Relaxed crystal structures

Na2PtH2 (Immm), relaxed in r2SCAN:
{"group": "Immm", "cell": {"a": 3.184, "b": 3.948, "c": 10.982}, "sites": [["Na", "4i", 0, 0, 0.3638], ["Pt", "2a", 0, 0, 0], ["H", "4i", 0, 0, 0.151]]}
